Relaxed structures: MgP2

In MgP2, one Mg atom in 16 was replaced by Li, Be or Ca. All runs used one cell of 48 atoms, in which the atoms and the lattice relaxed.

MgP2 (P43212), relaxed in r2SCAN+rVV10 (our DFT code):
{"group": "P4_32_12", "cell": {"a": 5.292, "c": 19.608}, "sites": [["Mg", "8b", 0.1236, 0.3548, 0.1993], ["P", "8b", 0.021, 0.0214, 0.6274], ["P", "8b", 0.1961, 0.7228, 0.4361]]}

MgP2 (P43212), relaxed in r2SCAN0 (our DFT code):
{"group": "P4_32_12", "cell": {"a": 5.287, "c": 19.605}, "sites": [["Mg", "8b", 0.1267, 0.3528, 0.1992], ["P", "8b", 0.0178, 0.0228, 0.6269], ["P", "8b", 0.1963, 0.7189, 0.4358]]}

MgP2 (P43212), relaxed in LDA (CP2K):
{"group": "P4_32_12", "cell": {"a": 5.257, "c": 19.591}, "sites": [["Mg", "8b", 0.1249, 0.3547, 0.2002], ["P", "8b", 0.0201, 0.0206, 0.373], ["P", "8b", 0.1955, 0.7209, 0.4357]]}

Li substituting for Mg in MgP2 (P43212), 1 in 16, relaxed in r2SCAN (our DFT code):
48
Lattice="-5.3049 5.2878 0.0049 -5.2991 -5.282 -0.0196 0.0244 5.3302 19.7055" pbc="T T T"
Mg -7.288 0.741 1.007
Mg -1.978 0.757 1.037
P -9.168 -1.031 1.224
P -3.825 -1.075 1.257
P -8.005 2.765 2.409
P -2.768 2.779 2.423
P -5.396 -0.124 2.524
P -5.348 5.246 2.526
P -6.463 3.734 3.642
P -6.527 -1.574 3.654
Li -4.63 -3.32 3.927
Mg -4.651 1.894 3.931
Mg -7.207 -0.588 5.91
Mg -7.155 4.657 5.927
P -9.021 1.26 6.137
P -3.676 1.204 6.18
P -5.173 0.132 7.327
P -5.158 5.428 7.336
P -8.056 2.766 7.429
P -2.749 2.781 7.428
P -4.239 -1.435 8.582
P -4.239 3.844 8.589
Mg -6.055 2.014 8.839
Mg -0.752 2.008 8.835
Mg -3.293 4.542 10.846
Mg -8.599 4.551 10.842
P -6.754 1.071 11.103
P -6.761 6.359 11.11
P -5.175 0.144 12.348
P -7.828 2.559 12.259
P -2.522 2.558 12.27
P -5.18 5.427 12.35
P -4.107 1.632 13.51
P -4.112 6.912 13.516
Mg -5.948 3.439 13.766
Mg -0.643 3.435 13.776
Mg -8.71 5.968 15.769
Mg -3.414 5.96 15.772
P -6.899 4.129 16.029
P -1.592 4.133 16.038
P -5.403 -0.08 17.179
P -5.403 5.19 17.187
P -7.827 2.548 17.271
P -2.515 2.551 17.283
P -6.334 1.487 18.433
P -6.332 6.762 18.44
Mg -4.509 3.317 18.702
Mg -4.523 8.604 18.698

Li substituting for Mg in MgP2 (P43212), 1 in 16, relaxed in PBEsol (our DFT code):
48
Lattice="-5.279 5.2555 0.006 -5.2719 -5.2484 -0.0199 0.0219 5.2995 19.7221" pbc="T T T"
Mg -7.265 0.73 1.001
Mg -1.99 0.74 1.033
P -9.143 -1.019 1.233
P -3.826 -1.079 1.264
P -7.985 2.732 2.428
P -2.775 2.752 2.427
P -5.381 -0.116 2.53
P -5.332 5.242 2.539
P -6.449 3.725 3.645
P -6.507 -1.572 3.658
Li -4.626 -3.278 3.94
Mg -4.653 1.894 3.948
Mg -7.185 -0.554 5.892
Mg -7.13 4.649 5.919
P -8.993 1.28 6.13
P -3.663 1.22 6.185
P -5.16 0.149 7.329
P -5.147 5.413 7.34
P -8.009 2.761 7.429
P -2.722 2.786 7.429
P -4.214 -1.405 8.581
P -4.214 3.843 8.589
Mg -6.019 2.024 8.855
Mg -0.744 2.018 8.853
Mg -8.538 4.532 10.834
Mg -3.258 4.524 10.838
P -6.7 1.073 11.113
P -6.708 6.327 11.121
P -7.773 2.558 12.271
P -2.493 2.557 12.281
P -5.132 0.133 12.355
P -5.139 5.382 12.357
P -4.065 1.62 13.518
P -4.072 6.865 13.525
Mg -5.899 3.411 13.794
Mg -0.62 3.407 13.803
Mg -8.66 5.913 15.77
Mg -3.392 5.903 15.771
P -6.863 4.082 16.049
P -1.58 4.088 16.055
P -5.365 -0.094 17.197
P -5.366 5.141 17.204
P -7.804 2.515 17.289
P -2.514 2.519 17.3
P -6.311 1.456 18.451
P -6.306 6.7 18.457
Mg -4.497 3.275 18.735
Mg -4.509 8.533 18.735

Li substituting for Mg in MgP2 (P43212), 1 in 16, relaxed in r2SCAN+rVV10 (our DFT code):
48
Lattice="-5.2882 5.2666 0.006 -5.2809 -5.2594 -0.0205 0.0231 5.312 19.6796" pbc="T T T"
Mg -7.267 0.73 1.005
Mg -1.98 0.745 1.034
P -9.149 -1.024 1.222
P -3.825 -1.076 1.256
P -7.981 2.748 2.405
P -2.768 2.761 2.416
P -5.381 -0.121 2.529
P -5.333 5.24 2.53
P -6.451 3.728 3.642
P -6.516 -1.571 3.653
Li -4.62 -3.29 3.924
Mg -4.646 1.896 3.931
Mg -7.192 -0.573 5.894
Mg -7.141 4.651 5.915
P -8.996 1.273 6.12
P -3.668 1.216 6.17
P -5.163 0.141 7.312
P -5.149 5.417 7.32
P -8.026 2.763 7.421
P -2.735 2.781 7.422
P -4.224 -1.415 8.569
P -4.226 3.846 8.577
Mg -6.03 2.018 8.83
Mg -0.745 2.011 8.827
Mg -8.565 4.542 10.822
Mg -3.277 4.534 10.825
P -6.721 1.073 11.086
P -6.728 6.338 11.094
P -7.797 2.559 12.24
P -2.508 2.557 12.25
P -5.152 0.141 12.334
P -5.158 5.401 12.336
P -4.081 1.627 13.493
P -4.088 6.883 13.501
Mg -5.922 3.42 13.754
Mg -0.634 3.416 13.763
Mg -8.675 5.938 15.744
Mg -3.397 5.928 15.746
P -6.875 4.102 16.008
P -1.586 4.105 16.015
P -5.38 -0.084 17.152
P -5.38 5.164 17.162
P -7.809 2.533 17.253
P -2.512 2.535 17.266
P -6.317 1.47 18.411
P -6.313 6.724 18.42
Mg -4.502 3.296 18.683
Mg -4.515 8.564 18.681

Li substituting for Mg in MgP2 (P43212), 1 in 16, relaxed in HSE06 (our DFT code):
48
Lattice="-5.2976 5.2763 0.0032 -5.3003 -5.2791 -0.0214 0.0351 5.3232 19.7097" pbc="T T T"
Mg -7.274 0.736 0.994
Mg -1.972 0.76 1.027
P -9.154 -1.027 1.227
P -3.797 -1.091 1.263
P -7.993 2.74 2.433
P -2.757 2.782 2.43
P -5.376 -0.138 2.517
P -5.348 5.233 2.518
P -6.516 -1.571 3.645
P -6.436 3.707 3.632
Li -4.623 -3.354 3.926
Mg -4.631 1.874 3.941
Mg -7.184 -0.602 5.919
Mg -7.124 4.631 5.925
P -9.002 1.239 6.136
P -3.658 1.18 6.188
P -5.156 0.121 7.339
P -5.142 5.416 7.341
P -8.043 2.747 7.417
P -2.742 2.765 7.422
P -4.233 -1.457 8.577
P -4.232 3.825 8.581
Mg -6.05 2.003 8.844
Mg -0.754 1.997 8.843
Mg -8.594 4.53 10.837
Mg -3.291 4.529 10.841
P -6.763 1.065 11.109
P -6.764 6.343 11.116
P -5.177 0.145 12.337
P -7.828 2.55 12.272
P -2.527 2.552 12.28
P -5.176 5.42 12.34
P -4.117 1.632 13.504
P -4.119 6.905 13.512
Mg -5.948 3.442 13.77
Mg -0.649 3.443 13.78
Mg -8.709 5.964 15.765
Mg -3.415 5.964 15.771
P -6.889 4.14 16.037
P -1.592 4.144 16.046
P -5.402 -0.076 17.187
P -5.394 5.189 17.202
P -7.815 2.554 17.262
P -2.507 2.555 17.274
P -6.326 1.497 18.427
P -6.313 6.771 18.435
Mg -4.494 3.312 18.705
Mg -4.501 8.602 18.702

Be substituting for Mg in MgP2 (P43212), 1 in 16, relaxed in r2SCAN (our DFT code):
48
Lattice="-5.2874 5.2736 0.0282 -5.2767 -5.2629 0.0087 -0.0738 5.3044 19.4942" pbc="T T T"
Mg -1.937 0.714 1.052
Mg -7.228 0.777 1.118
P -3.783 -1.082 1.303
P -9.033 -1.021 1.413
P -2.689 2.68 2.479
P -5.348 -0.2 2.576
P -8.129 2.694 2.581
P -5.324 5.227 2.646
P -6.226 -1.837 3.701
P -6.45 3.676 3.739
Be -4.564 -3.452 3.834
Mg -4.639 1.866 3.907
Mg -7.162 -0.678 5.802
Mg -7.269 4.71 5.849
P -9.03 1.2 5.863
P -3.777 1.221 6.157
P -5.24 5.483 7.116
P -8.117 2.748 7.194
P -5.246 0.125 7.303
P -2.852 2.807 7.368
P -4.266 -1.504 8.43
P -4.356 3.94 8.433
Mg -0.832 1.999 8.702
Mg -6.153 2.065 8.697
Mg -8.651 4.528 10.718
Mg -3.379 4.57 10.696
P -6.834 1.126 10.974
P -6.812 6.332 10.986
P -2.6 2.563 12.091
P -5.249 0.162 12.179
P -7.884 2.586 12.182
P -5.239 5.419 12.244
P -4.16 1.629 13.35
P -4.187 6.914 13.406
Mg -0.733 3.45 13.608
Mg -5.987 3.439 13.671
Mg -8.74 5.964 15.64
Mg -3.472 5.97 15.655
P -6.921 4.147 15.935
P -1.659 4.13 15.882
P -5.436 -0.074 17.04
P -2.576 2.557 17.138
P -5.438 5.216 17.1
P -7.859 2.575 17.175
P -6.366 1.48 18.304
P -6.369 6.793 18.344
Mg -4.566 3.302 18.553
Mg -4.542 8.624 18.613

Be substituting for Mg in MgP2 (P43212), 1 in 16, relaxed in PBEsol (our DFT code):
48
Lattice="-5.2593 5.245 0.0308 -5.2467 -5.2324 0.0106 -0.0825 5.2758 19.5045" pbc="T T T"
Mg -1.941 0.695 1.043
Mg -7.2 0.773 1.118
P -3.784 -1.081 1.311
P -8.995 -1.018 1.434
P -2.683 2.647 2.49
P -5.333 -0.196 2.592
P -8.105 2.67 2.596
P -5.306 5.214 2.658
P -6.195 -1.844 3.712
Be -4.554 -3.432 3.832
P -6.44 3.669 3.75
Mg -4.639 1.868 3.923
Mg -7.135 -0.661 5.792
P -8.989 1.21 5.844
Mg -7.263 4.726 5.837
P -3.789 1.244 6.175
P -5.231 5.48 7.101
P -8.062 2.745 7.173
P -5.243 0.132 7.323
P -2.842 2.813 7.382
P -4.232 -1.491 8.424
P -4.347 3.959 8.433
Mg -0.826 2.002 8.716
Mg -6.124 2.085 8.711
Mg -8.59 4.509 10.707
Mg -3.348 4.559 10.686
P -6.785 1.136 10.982
P -6.758 6.299 10.995
P -2.573 2.562 12.091
P -5.211 0.153 12.177
P -7.829 2.592 12.198
P -5.197 5.378 12.255
P -4.12 1.615 13.349
P -4.151 6.876 13.416
Mg -0.717 3.428 13.625
Mg -5.935 3.413 13.701
Mg -8.69 5.912 15.634
Mg -3.452 5.919 15.654
P -1.654 4.085 15.893
P -6.88 4.107 15.955
P -5.399 -0.09 17.05
P -2.58 2.524 17.15
P -5.399 5.174 17.12
P -7.834 2.547 17.191
P -6.342 1.448 18.315
P -6.342 6.741 18.36
Mg -4.556 3.261 18.58
Mg -4.527 8.564 18.648

Be substituting for Mg in MgP2 (P43212), 1 in 16, relaxed in r2SCAN+rVV10 (our DFT code):
48
Lattice="-5.2696 5.2561 0.029 -5.2585 -5.245 0.0101 -0.0778 5.2854 19.4652" pbc="T T T"
Mg -1.939 0.704 1.045
Mg -7.208 0.771 1.116
P -3.784 -1.078 1.301
P -9.01 -1.019 1.414
P -2.685 2.664 2.477
P -5.337 -0.195 2.583
P -8.109 2.682 2.575
P -5.312 5.215 2.643
P -6.211 -1.836 3.703
P -6.442 3.67 3.736
Be -4.554 -3.44 3.828
Mg -4.635 1.868 3.908
Mg -7.145 -0.672 5.793
P -9.001 1.201 5.847
Mg -7.261 4.709 5.834
P -3.777 1.232 6.153
P -5.232 5.473 7.096
P -8.083 2.742 7.177
P -5.238 0.127 7.298
P -2.844 2.805 7.367
P -4.246 -1.496 8.417
P -4.349 3.946 8.424
Mg -0.825 1.997 8.692
Mg -6.131 2.069 8.688
Mg -8.616 4.517 10.697
Mg -3.363 4.563 10.676
P -6.804 1.128 10.957
P -6.778 6.309 10.968
P -2.587 2.558 12.066
P -5.228 0.156 12.161
P -7.853 2.585 12.167
P -5.216 5.394 12.233
P -4.135 1.619 13.329
P -4.165 6.89 13.391
Mg -0.728 3.433 13.589
Mg -5.958 3.42 13.659
Mg -8.706 5.935 15.612
Mg -3.457 5.943 15.63
P -6.896 4.121 15.913
P -1.657 4.103 15.856
P -5.414 -0.081 17.011
P -2.577 2.541 17.117
P -5.415 5.192 17.076
P -7.84 2.56 17.156
P -6.349 1.461 18.28
P -6.352 6.76 18.322
Mg -4.561 3.282 18.531
Mg -4.534 8.589 18.592

Be substituting for Mg in MgP2 (P43212), 1 in 16, relaxed in r2SCAN0 (our DFT code):
48
Lattice="-5.2645 5.2515 0.0277 -5.2533 -5.2403 0.0081 -0.0718 5.2822 19.4628" pbc="T T T"
Mg -1.92 0.717 1.048
Mg -7.189 0.776 1.112
P -3.756 -1.079 1.305
P -8.988 -1.018 1.415
P -2.667 2.672 2.482
P -5.315 -0.199 2.563
P -8.081 2.685 2.58
P -5.292 5.202 2.635
P -6.194 -1.824 3.688
P -6.416 3.661 3.725
Be -4.536 -3.439 3.83
Mg -4.611 1.853 3.904
Mg -7.125 -0.681 5.793
Mg -7.23 4.682 5.836
P -8.989 1.19 5.862
P -3.759 1.206 6.15
P -5.212 5.451 7.111
P -8.081 2.729 7.178
P -5.219 0.116 7.296
P -2.838 2.785 7.348
P -4.245 -1.504 8.412
P -4.333 3.913 8.413
Mg -6.129 2.047 8.685
Mg -0.83 1.982 8.69
Mg -8.62 4.505 10.698
Mg -3.372 4.546 10.676
P -6.812 1.123 10.961
P -6.79 6.308 10.972
P -2.597 2.55 12.078
P -5.234 0.163 12.153
P -7.858 2.573 12.168
P -5.226 5.397 12.218
P -4.149 1.62 13.323
P -4.176 6.882 13.379
Mg -0.737 3.44 13.588
Mg -5.968 3.429 13.65
Mg -8.705 5.948 15.611
Mg -3.461 5.954 15.628
P -6.888 4.138 15.913
P -1.649 4.123 15.861
P -5.412 -0.062 17.019
P -7.822 2.574 17.14
P -2.562 2.557 17.102
P -5.415 5.204 17.078
P -6.339 1.484 18.269
P -6.344 6.773 18.308
Mg -4.54 3.298 18.525
Mg -4.518 8.597 18.584

Be substituting for Mg in MgP2 (P43212), 1 in 16, relaxed in HSE06 (our DFT code):
48
Lattice="-5.2802 5.2663 0.0283 -5.2691 -5.2552 0.0077 -0.0722 5.2988 19.5036" pbc="T T T"
Mg -1.923 0.721 1.051
Mg -7.209 0.782 1.115
P -3.758 -1.081 1.31
P -9.008 -1.016 1.421
P -2.673 2.68 2.49
P -5.33 -0.202 2.564
P -8.107 2.689 2.593
P -5.306 5.22 2.644
P -6.203 -1.835 3.696
P -6.427 3.668 3.736
Be -4.55 -3.449 3.837
Mg -4.622 1.854 3.911
Mg -7.145 -0.681 5.799
P -9.017 1.192 5.871
Mg -7.247 4.693 5.851
P -3.765 1.203 6.16
P -5.228 5.469 7.13
P -8.11 2.738 7.192
P -5.237 0.12 7.309
P -2.845 2.794 7.356
P -4.266 -1.51 8.428
P -4.349 3.917 8.429
Mg -0.838 1.989 8.71
Mg -6.153 2.053 8.703
Mg -8.647 4.515 10.719
Mg -3.383 4.555 10.696
P -6.837 1.12 10.983
P -6.819 6.324 10.996
P -2.604 2.56 12.109
P -5.248 0.164 12.177
P -7.88 2.58 12.193
P -5.241 5.414 12.238
P -4.17 1.631 13.352
P -4.195 6.906 13.405
Mg -0.739 3.454 13.619
Mg -5.989 3.445 13.679
Mg -8.736 5.967 15.644
Mg -3.475 5.971 15.658
P -1.657 4.142 15.896
P -6.914 4.157 15.947
P -5.428 -0.063 17.06
P -2.569 2.564 17.136
P -5.432 5.217 17.116
P -7.846 2.581 17.174
P -6.354 1.496 18.308
P -6.357 6.799 18.347
Mg -4.549 3.308 18.565
Mg -4.528 8.622 18.626

Ca substituting for Mg in MgP2 (P43212), 1 in 16, relaxed in r2SCAN (our DFT code):
48
Lattice="-5.3559 5.2988 0.0018 -5.3486 -5.2917 -0.0161 0.023 5.3285 19.7127" pbc="T T T"
Mg -7.3 0.669 0.941
Mg -2.012 0.797 1.026
P -9.302 -0.951 1.145
P -3.833 -1.068 1.254
P -7.819 2.813 2.187
P -2.888 2.85 2.33
P -5.443 -0.147 2.54
P -5.403 5.327 2.501
P -6.844 -1.418 3.635
P -6.462 3.778 3.603
Ca -4.563 -2.963 3.896
Mg -4.682 1.907 3.91
Mg -7.293 -0.612 5.987
Mg -7.168 4.648 5.956
P -3.677 1.18 6.168
P -9.079 1.195 6.304
P -5.201 0.113 7.295
P -5.208 5.383 7.448
P -2.776 2.746 7.466
P -8.13 2.788 7.504
P -4.298 -1.428 8.61
P -4.281 3.764 8.652
Mg -6.119 1.961 8.863
Mg -0.765 2.006 8.889
Mg -8.686 4.546 10.87
Mg -3.337 4.507 10.899
P -6.831 1.017 11.119
P -6.839 6.349 11.143
P -7.908 2.525 12.254
P -2.557 2.527 12.317
P -5.232 0.114 12.367
P -5.241 5.419 12.369
P -4.17 1.608 13.531
P -4.152 6.907 13.519
Mg -6.023 3.413 13.767
Mg -0.651 3.41 13.797
Mg -3.45 5.948 15.777
Mg -8.813 5.951 15.785
P -6.994 4.109 16.016
P -1.63 4.118 16.042
P -5.466 5.155 17.147
P -5.484 -0.093 17.168
P -7.911 2.537 17.284
P -2.531 2.519 17.289
P -6.399 1.486 18.433
P -6.364 6.739 18.405
Mg -4.539 3.301 18.688
Mg -4.599 8.608 18.668

Ca substituting for Mg in MgP2 (P43212), 1 in 16, relaxed in PBEsol (our DFT code):
48
Lattice="-5.3307 5.2617 0.0073 -5.3259 -5.2571 -0.0183 0.0182 5.3068 19.6965" pbc="T T T"
Mg -7.276 0.614 0.942
Mg -2.01 0.78 1.038
P -3.839 -1.053 1.248
P -9.31 -0.919 1.164
P -7.731 2.811 2.119
P -2.917 2.823 2.317
P -5.436 -0.163 2.572
P -5.374 5.355 2.554
P -6.839 -1.46 3.639
P -6.452 3.774 3.599
Ca -4.472 -2.84 3.866
Mg -4.692 1.907 3.924
Mg -7.148 4.653 5.94
Mg -7.281 -0.577 5.96
P -3.668 1.206 6.161
P -9.063 1.226 6.271
P -5.196 0.14 7.277
P -5.203 5.38 7.432
P -8.094 2.792 7.485
P -2.761 2.758 7.462
P -4.282 -1.388 8.59
P -4.27 3.775 8.639
Mg -6.095 1.976 8.859
Mg -0.76 2.028 8.89
Mg -8.63 4.531 10.846
Mg -3.309 4.494 10.877
P -6.784 1.02 11.108
P -6.788 6.317 11.14
P -7.86 2.525 12.243
P -2.534 2.528 12.307
P -5.196 0.105 12.353
P -5.204 5.376 12.366
P -4.135 1.597 13.518
P -4.113 6.863 13.512
Mg -5.983 3.383 13.774
Mg -0.633 3.384 13.803
Mg -8.774 5.887 15.767
Mg -3.432 5.891 15.761
P -6.975 4.05 16.014
P -1.628 4.066 16.038
P -5.438 5.095 17.131
P -5.458 -0.111 17.156
P -7.899 2.5 17.295
P -2.534 2.476 17.286
P -6.377 1.45 18.43
P -6.338 6.66 18.401
Mg -4.53 3.254 18.688
Mg -4.602 8.534 18.692

Ca substituting for Mg in MgP2 (P43212), 1 in 16, relaxed in r2SCAN+rVV10 (our DFT code):
48
Lattice="-5.3389 5.2741 0.0051 -5.3317 -5.267 -0.0179 0.0203 5.3134 19.6732" pbc="T T T"
Mg -7.282 0.637 0.942
Mg -2.007 0.789 1.035
P -3.838 -1.052 1.241
P -9.307 -0.925 1.152
P -7.76 2.817 2.127
P -2.903 2.836 2.314
P -5.383 5.344 2.537
P -5.433 -0.153 2.556
P -6.842 -1.435 3.631
P -6.461 3.772 3.596
Ca -4.497 -2.874 3.878
Mg -4.683 1.911 3.908
Mg -7.153 4.648 5.94
Mg -7.283 -0.596 5.965
P -3.668 1.198 6.15
P -9.059 1.211 6.278
P -5.193 0.126 7.266
P -5.2 5.375 7.427
P -2.765 2.748 7.458
P -8.103 2.79 7.487
P -4.286 -1.4 8.587
P -4.272 3.767 8.637
Mg -6.099 1.964 8.844
Mg -0.758 2.014 8.875
Mg -8.651 4.538 10.842
Mg -3.323 4.497 10.875
P -6.798 1.016 11.091
P -6.805 6.328 11.123
P -7.877 2.523 12.222
P -5.21 0.109 12.344
P -2.544 2.526 12.291
P -5.219 5.391 12.353
P -4.147 1.601 13.507
P -4.124 6.877 13.497
Mg -6 3.391 13.746
Mg -0.642 3.389 13.778
Mg -3.435 5.913 15.746
Mg -8.784 5.913 15.754
P -6.982 4.069 15.986
P -1.628 4.083 16.012
P -5.466 -0.101 17.131
P -5.448 5.118 17.102
P -7.901 2.516 17.269
P -2.529 2.493 17.266
P -6.382 1.464 18.405
P -6.344 6.684 18.375
Mg -4.534 3.276 18.653
Mg -4.603 8.563 18.653

Ca substituting for Mg in MgP2 (P43212), 1 in 16, relaxed in r2SCAN0 (our DFT code):
48
Lattice="-5.3301 5.281 -0.002 -5.3232 -5.2742 -0.0156 0.0292 5.3028 19.6928" pbc="T T T"
Mg -7.262 0.69 0.929
Mg -1.999 0.797 1.009
P -9.237 -0.964 1.138
P -3.809 -1.071 1.261
P -7.811 2.79 2.226
P -2.852 2.842 2.334
P -5.404 -0.131 2.512
P -5.38 5.28 2.466
P -6.797 -1.384 3.617
P -6.423 3.758 3.593
Ca -4.579 -3.01 3.918
Mg -4.642 1.896 3.905
Mg -7.123 4.612 5.949
Mg -7.246 -0.619 5.977
P -3.653 1.161 6.166
P -9.029 1.173 6.319
P -5.166 0.099 7.294
P -2.755 2.722 7.446
P -8.086 2.765 7.499
P -5.176 5.345 7.456
P -4.272 -1.434 8.6
P -4.248 3.734 8.638
Mg -6.084 1.94 8.86
Mg -0.761 1.986 8.885
Mg -8.648 4.522 10.857
Mg -3.323 4.482 10.885
P -6.8 1.01 11.114
P -6.812 6.327 11.134
P -7.875 2.51 12.245
P -2.551 2.513 12.311
P -5.221 5.4 12.345
P -5.212 0.112 12.351
P -4.155 1.598 13.513
P -4.137 6.877 13.495
Mg -5.998 3.405 13.751
Mg -0.652 3.399 13.785
Mg -8.769 5.938 15.762
Mg -3.432 5.933 15.752
P -6.949 4.105 16
P -1.614 4.112 16.028
P -5.435 5.148 17.135
P -5.453 -0.087 17.155
P -7.863 2.536 17.247
P -2.513 2.521 17.261
P -6.365 1.488 18.401
P -6.333 6.727 18.374
Mg -4.562 8.582 18.638
Mg -4.51 3.298 18.671

Ca substituting for Mg in MgP2 (P43212), 1 in 16, relaxed in HSE06 (our DFT code):
48
Lattice="-5.3388 5.3094 -0.0112 -5.3339 -5.3046 -0.0091 0.0352 5.3031 19.7452" pbc="T T T"
Mg -7.301 0.737 0.921
Mg -2.003 0.813 0.994
P -9.223 -0.996 1.139
P -3.813 -1.051 1.257
P -7.908 2.801 2.275
P -2.83 2.854 2.358
P -5.406 5.254 2.43
P -5.424 -0.096 2.475
P -6.761 -1.375 3.621
P -6.441 3.751 3.593
Mg -4.645 1.894 3.909
Ca -4.652 -3.154 3.972
Mg -7.239 -0.646 5.995
Mg -7.133 4.6 5.961
P -3.653 1.133 6.181
P -9.031 1.139 6.357
P -5.166 0.077 7.33
P -2.748 2.711 7.451
P -8.091 2.752 7.524
P -5.179 5.341 7.484
P -4.277 -1.474 8.634
P -4.244 3.718 8.66
Mg -6.086 1.926 8.893
Mg -0.76 1.971 8.91
Mg -8.657 4.52 10.886
Mg -3.319 4.482 10.912
P -6.813 0.992 11.148
P -6.825 6.337 11.156
P -7.882 2.504 12.282
P -2.547 2.508 12.345
P -5.214 0.098 12.388
P -5.222 5.414 12.369
P -4.147 6.904 13.524
P -4.163 1.598 13.551
Mg -6.001 3.417 13.786
Mg -0.647 3.411 13.821
Mg -8.783 5.962 15.797
Mg -3.437 5.956 15.787
P -6.957 4.128 16.038
P -1.611 4.136 16.066
P -5.454 -0.101 17.213
P -5.443 5.176 17.185
P -7.865 2.538 17.277
P -2.519 2.535 17.293
P -6.365 1.497 18.446
P -6.348 6.772 18.414
Mg -4.513 3.317 18.718
Mg -4.553 8.611 18.672
